Relaxed surfaces of NiMnZnO4 (P4122)

Miller indices refer to the conventional cell with roughly a = 5.8 Å, c = 8.2 Å. A slab's termination, or an adsorbate's site, needn't be the most stable one. Unless it was free, the lattice is the bulk crystal's, which may come from another functional.

A (110) slab with OH added as an adsorbate (HMn8Ni8O33Zn8, net moment 15 μB), relaxed in r2SCAN with the first 29 atoms held:
58
Lattice="8.2027 0 0 0 8.281 0 0 0 22.5148" pbc="T T F"
Zn 7.177 0 6.737
O 2.184 0.82 6.837
O 5.923 1.245 6.812
O 8.029 3.207 6.796
O 6.326 5.074 6.796
O 0.229 7.036 6.812
O 3.968 7.461 6.837
Mn 6.122 3.187 6.895
Mn 0.03 5.094 6.895
Ni 4.026 1.029 6.981
Ni 2.126 7.252 6.981
O 4.196 2.952 7.079
O 1.956 5.329 7.079
Zn 1.056 2.073 7.856
Zn 5.096 6.208 7.856
Ni 6.11 1.076 9.044
O 4.13 1.235 8.952
Mn 4.096 3.104 8.985
O 5.96 3.078 8.978
O 2.177 3.255 8.968
O 3.975 5.026 8.968
O 0.192 5.203 8.978
Mn 2.056 5.177 8.985
O 2.022 7.046 8.952
Ni 0.042 7.205 9.044
O 8.132 0.964 9.086
O 6.222 7.317 9.086
Zn 3.076 0 9.997
Zn 7.177 4.141 10.018
O 4.033 3.178 10.912
O 2.119 5.102 10.916
O 6.284 0.89 11.045
Mn -0.001 1.044 11.025
O 1.86 1.079 11.021
Ni 2.016 3.073 10.977
Ni 4.139 5.222 10.976
Mn 6.16 7.252 11.042
O 8.072 7.399 11.04
O 0.034 2.913 11.067
O 6.122 5.388 11.051
O 4.273 7.259 11.164
Zn 5.164 2.086 12.131
Zn 0.987 6.201 12.133
O 0.109 1.188 12.929
O 6.079 7.087 12.921
Ni 8.135 3.11 13.037
Ni 6.228 5.169 13.026
Mn 2.035 0.947 13.098
O 4.322 5.375 13.06
O 2.241 7.353 13.111
O 3.948 0.909 13.166
O 1.834 2.9 13.22
O 6.288 3.32 13.168
O 8.072 4.959 13.179
Mn 4.157 7.325 13.163
Zn 3.038 4.192 13.367
O 4.283 7.209 14.958
H 4.488 8.082 15.311

A (110) slab with OH added as an adsorbate (HMn8Ni8O33Zn8, net moment 17 μB), relaxed in r2SCAN with the first 29 atoms held:
58
Lattice="8.2027 0 0 0 8.281 0 0 0 22.5148" pbc="T T F"
Zn 7.177 0 6.737
O 2.184 0.82 6.837
O 5.923 1.245 6.812
O 8.029 3.207 6.796
O 6.326 5.074 6.796
O 0.229 7.036 6.812
O 3.968 7.461 6.837
Mn 6.122 3.187 6.895
Mn 0.03 5.094 6.895
Ni 4.026 1.029 6.981
Ni 2.126 7.252 6.981
O 4.196 2.952 7.079
O 1.956 5.329 7.079
Zn 1.056 2.073 7.856
Zn 5.096 6.208 7.856
Ni 6.11 1.076 9.044
O 4.13 1.235 8.952
Mn 4.096 3.104 8.985
O 5.96 3.078 8.978
O 2.177 3.255 8.968
O 3.975 5.026 8.968
O 0.192 5.203 8.978
Mn 2.056 5.177 8.985
O 2.022 7.046 8.952
Ni 0.042 7.205 9.044
O 8.132 0.964 9.086
O 6.222 7.317 9.086
Zn 3.076 0 9.997
Zn 7.177 4.141 10.018
O 4.026 3.173 10.919
O 2.12 5.106 10.918
O 6.283 0.884 11.042
Mn 0.001 1.041 11.026
O 1.865 1.065 11.043
Ni 2.017 3.071 10.976
Ni 4.145 5.215 10.973
O 4.302 7.222 11.029
Mn 6.159 7.248 11.038
O 8.081 7.403 11.046
O 0.046 2.908 11.052
O 6.16 5.352 11.161
Zn 5.143 2.06 12.133
Zn 1.01 6.22 12.135
O 0.095 1.203 12.93
O 6.05 7.121 12.923
Ni 8.122 3.124 13.016
Mn 2.016 0.961 13.126
O 6.291 3.318 13.098
Ni 6.213 5.197 13.092
O 4.31 5.385 13.057
Mn 4.125 7.334 13.124
O 3.922 0.939 13.217
O 1.828 2.905 13.227
O 8.056 4.974 13.151
O 2.221 7.348 13.217
Zn 3.128 4.1 13.373
O 6.112 5.272 14.887
H 7.035 5.277 15.173

A (110) slab with OH added as an adsorbate (HMn8Ni8O33Zn8, net moment 15 μB), relaxed in HSE06+D4 with the first 29 atoms held:
58
Lattice="8.2027 0 0 0 8.281 0 0 0 22.5148" pbc="T T F"
Zn 7.177 0 6.737
O 2.184 0.82 6.837
O 5.923 1.245 6.812
O 8.029 3.207 6.796
O 6.326 5.074 6.796
O 0.229 7.036 6.812
O 3.968 7.461 6.837
Mn 6.122 3.187 6.895
Mn 0.03 5.094 6.895
Ni 4.026 1.029 6.981
Ni 2.126 7.252 6.981
O 4.196 2.952 7.079
O 1.956 5.329 7.079
Zn 1.056 2.073 7.856
Zn 5.096 6.208 7.856
Ni 6.11 1.076 9.044
O 4.13 1.235 8.952
Mn 4.096 3.104 8.985
O 5.96 3.078 8.978
O 2.177 3.255 8.968
O 3.975 5.026 8.968
O 0.192 5.203 8.978
Mn 2.056 5.177 8.985
O 2.022 7.046 8.952
Ni 0.042 7.205 9.044
O 8.132 0.964 9.086
O 6.222 7.317 9.086
Zn 3.076 0 9.997
Zn 7.177 4.141 10.018
O 4.037 3.173 10.894
O 2.118 5.104 10.896
O 6.298 0.878 11.042
Mn 8.2 1.044 11.013
O 1.843 1.077 11.005
Ni 2.014 3.071 10.959
Ni 4.142 5.222 10.963
O 6.133 5.403 11.04
Mn 6.165 7.253 11.031
O 8.061 7.411 11.038
O 0.026 2.898 11.054
O 4.29 7.262 11.156
Zn 5.172 2.079 12.1
Zn 0.989 6.21 12.102
O 0.117 1.202 12.906
O 6.075 7.079 12.898
Ni 8.137 3.111 13.01
Ni 6.234 5.168 12.999
Mn 2.043 0.95 13.066
O 3.945 0.901 13.138
O 6.3 3.332 13.136
O 8.067 4.949 13.143
O 4.332 5.374 13.058
Mn 4.159 7.325 13.134
O 2.259 7.361 13.082
O 1.835 2.902 13.212
Zn 3.045 4.193 13.372
O 4.278 7.221 14.924
H 4.5 8.091 15.267
